Relaxed surfaces of Si2Ga3As3 (R3m)

Miller indices refer to the conventional cell with roughly a = 7.9 Å, c = 9.7 Å. A slab's termination, or an adsorbate's site, needn't be the most stable one. Unless it was free, the lattice is the bulk crystal's, which may come from another functional.

A (11-20) slab (9 As, 9 Ga and 6 Si atoms), relaxed in r2SCAN with the first 8 atoms held:
24
Lattice="5.6142 0 0 -0.0301 7.929 0 0 0 23.9388" pbc="T T F"
Ga 5.57 0.059 10.945
Si 4.228 2.017 10.945
Si 5.582 3.94 10.945
As 4.206 5.921 10.945
Ga 2.841 1.981 12.872
As 1.37 3.964 12.907
As 1.385 -0.001 12.958
Ga 2.826 5.945 12.994
Si 4.027 6.001 6.616
As 4.102 1.861 6.786
Ga 5.171 4.01 7.363
Si 5.162 7.826 7.466
Ga 2.871 5.961 8.797
As 1.414 0.001 8.945
Ga 2.867 2 8.975
As 1.378 3.977 8.992
As 4.274 1.971 14.915
Si 4.255 5.98 14.924
Si 5.572 7.909 14.927
Ga 0.026 4.036 15.01
Ga 2.463 5.963 16.445
Ga 2.418 1.981 16.466
As 1.095 7.926 17.008
As 1.283 3.973 17.146

A (11-20) slab (9 As, 9 Ga and 6 Si atoms), relaxed in r2SCAN:
24
Lattice="5.6142 0 0 -0.0301 7.929 0 0 0 25.8143" pbc="T T F"
As 0.954 7.915 6.745
Ga 2.679 6.707 7.533
As 4.165 1.802 8.668
Si 0.077 7.912 8.932
Si 4.367 5.968 8.981
Ga 5.32 3.804 9.238
Ga 3.004 1.912 10.887
Ga 2.877 5.888 10.877
As 1.457 7.895 10.904
As 1.451 3.883 10.953
Ga 0.05 0.02 12.907
Si 4.284 1.967 12.907
Si 0.045 3.86 12.907
As 4.3 5.856 12.907
Ga 3.004 1.912 14.928
As 1.451 3.883 14.861
Ga 2.877 5.888 14.937
As 1.457 7.895 14.91
Ga 5.32 3.804 16.576
Si 4.367 5.968 16.834
Si 0.077 7.912 16.882
As 4.165 1.802 17.146
Ga 2.679 6.707 18.281
As 0.954 7.915 19.069

A (01-12) slab (9 As, 9 Ga and 6 Si atoms), relaxed in r2SCAN with the first 8 atoms held:
24
Lattice="5.6142 0 0 0 7.9504 0 0 0 23.9365" pbc="T T F"
As 1.393 0 10.934
Ga 2.773 2.048 10.959
Si 1.386 3.975 10.996
Ga 2.773 5.902 10.959
As 4.244 2.013 12.942
Si 0.032 3.975 12.919
As 4.244 5.937 12.942
Ga 0.059 0 13.002
Si 1.077 0 6.824
As 1.307 3.975 6.796
Ga 2.356 1.912 7.443
Ga 2.356 6.038 7.443
Si 0.021 0 8.884
As 4.255 1.961 8.99
Ga 0.11 3.975 8.952
As 4.255 5.989 8.99
As 1.436 3.975 14.897
Si 1.473 0 14.968
Ga 2.833 1.946 14.964
Ga 2.833 6.004 14.964
Si 5.34 0 16.426
Ga 5.26 3.975 16.507
As 4.128 1.898 17.138
As 4.128 6.053 17.138

A (02-21) slab (12 As, 12 Ga and 8 Si atoms), relaxed in r2SCAN with the first 8 atoms held:
32
Lattice="7.929 0 0 -3.9432 6.879 0 0 0 26.8332" pbc="T T F"
As 3.992 2.281 12.542
As 0.027 2.252 12.584
Si -1.98 5.741 12.588
As 2.046 5.736 12.584
Ga -1.949 3.497 13.359
Ga -0.017 6.831 13.359
Si -3.898 6.853 13.375
Ga 2.016 3.426 13.459
Ga 4.201 2.16 7.812
As -0.005 4.597 9.013
As 2.094 1.203 9.244
As 3.983 4.464 9.244
Si 5.878 1.188 9.46
Ga -0.001 2.413 9.995
Ga 1.892 5.68 9.995
Ga -1.852 5.667 10.143
Si 3.91 2.329 10.286
As -1.944 3.441 15.825
Si 1.984 3.445 15.844
As -3.91 6.86 15.809
As 0.034 6.854 15.825
Si 0.05 4.565 16.592
Ga 5.979 1.13 16.699
Ga 2.004 1.2 16.668
Ga 3.942 4.543 16.668
As -0.237 4.732 18.956
As 2.052 0.937 19.222
Si 5.932 1.157 19.184
Si 3.907 2.33 19.213
Ga 0.087 2.363 19.22
As 4.193 4.633 19.222
Ga 1.979 5.629 19.22

A (10-11) slab (18 As, 18 Ga and 12 Si atoms), relaxed in r2SCAN with the first 24 atoms held:
48
Lattice="5.6142 0 0 -0.0301 11.2284 0 0 0 30.7825" pbc="T T F"
Ga 5.555 2.841 12.584
Ga 2.826 5.562 12.584
Ga 5.54 8.456 12.584
Ga 2.811 11.177 12.584
As 1.37 1.374 13.964
Si 4.213 4.224 13.971
As 1.355 6.988 13.964
Si 4.198 9.838 13.971
Ga 2.826 2.834 15.305
Si 5.567 5.582 15.332
Ga 2.811 8.448 15.305
Si 5.552 11.196 15.332
As 4.206 1.366 16.734
As 1.355 4.21 16.734
As 4.191 6.98 16.734
As 1.34 9.824 16.734
Ga 5.54 2.826 18.198
Ga 2.811 5.547 18.198
Ga 5.525 8.44 18.198
Ga 2.796 11.162 18.198
As 1.355 1.359 19.578
Si 4.198 4.209 19.585
As 1.34 6.973 19.578
Si 4.183 9.823 19.585
Ga 2.894 5.543 8.056
Ga 2.879 11.157 8.056
Si 4.593 4.008 8.194
Si 4.578 9.622 8.194
As 1.146 1.464 8.3
As 1.131 7.078 8.3
Ga 2.854 2.861 9.594
Ga 2.838 8.475 9.594
Si 5.556 5.552 9.748
Si 5.541 11.166 9.748
As 4.205 1.393 11.134
As 1.389 4.199 11.142
As 4.19 7.007 11.134
As 1.373 9.813 11.142
Si 5.559 5.569 20.918
Si 5.544 11.184 20.918
Ga 2.809 2.809 20.972
Ga 2.794 8.423 20.972
As 4.049 1.073 22.468
As 1.491 4.489 22.468
As 4.034 6.687 22.468
As 1.476 10.104 22.468
Ga 5.538 2.818 22.576
Ga 5.523 8.432 22.576

A (11-20) slab (18 As, 18 Ga and 12 Si atoms), relaxed in r2SCAN:
48
Lattice="7.929 0 0 0.0427 11.2284 0 0 0 25.9873" pbc="T T F"
As 3.91 9.78 6.635
As 7.873 10.066 6.956
Ga 5.917 8.703 7.497
Ga 1.927 8.765 7.481
Ga 3.596 0.261 8.347
As 1.588 1.59 8.719
Si 0.071 5.281 8.769
Si 6.213 6.863 8.929
As 1.95 6.873 8.996
Si 7.863 11.154 9.069
Ga 4.121 5.913 9.398
Si 5.592 0.746 9.563
Ga 6.173 8.379 10.848
As 7.907 4.124 10.93
As 4.386 10.122 10.905
Ga 1.919 2.604 10.956
Ga 5.899 2.671 11.02
Ga 2.233 8.408 10.999
As 0.241 9.824 11.02
As 3.93 4.148 11.075
Ga 0.191 5.603 12.871
As 6.065 6.997 12.862
Si 4.082 0.021 13.014
Si 2.165 1.38 13.012
Si 4.103 5.635 12.974
Si 2.186 6.994 12.975
As 6.044 1.383 13.126
Ga 0.212 11.217 13.116
As 3.951 9.763 14.912
Ga 2.212 2.794 14.988
As 0.22 4.209 14.967
Ga 1.941 8.218 15.031
Ga 5.92 8.286 14.967
Ga 6.152 2.765 15.139
As 4.365 4.508 15.082
As 7.929 9.739 15.057
Si 5.613 6.36 16.425
Ga 4.1 0.299 16.589
Si 7.842 5.54 16.919
As 1.929 1.259 16.991
Si 6.192 1.249 17.059
Si 0.093 10.895 17.219
As 1.61 7.204 17.269
Ga 3.617 5.875 17.64
Ga 5.896 3.089 18.49
Ga 1.905 3.151 18.506
As 7.852 4.452 19.031
As 3.889 4.166 19.352
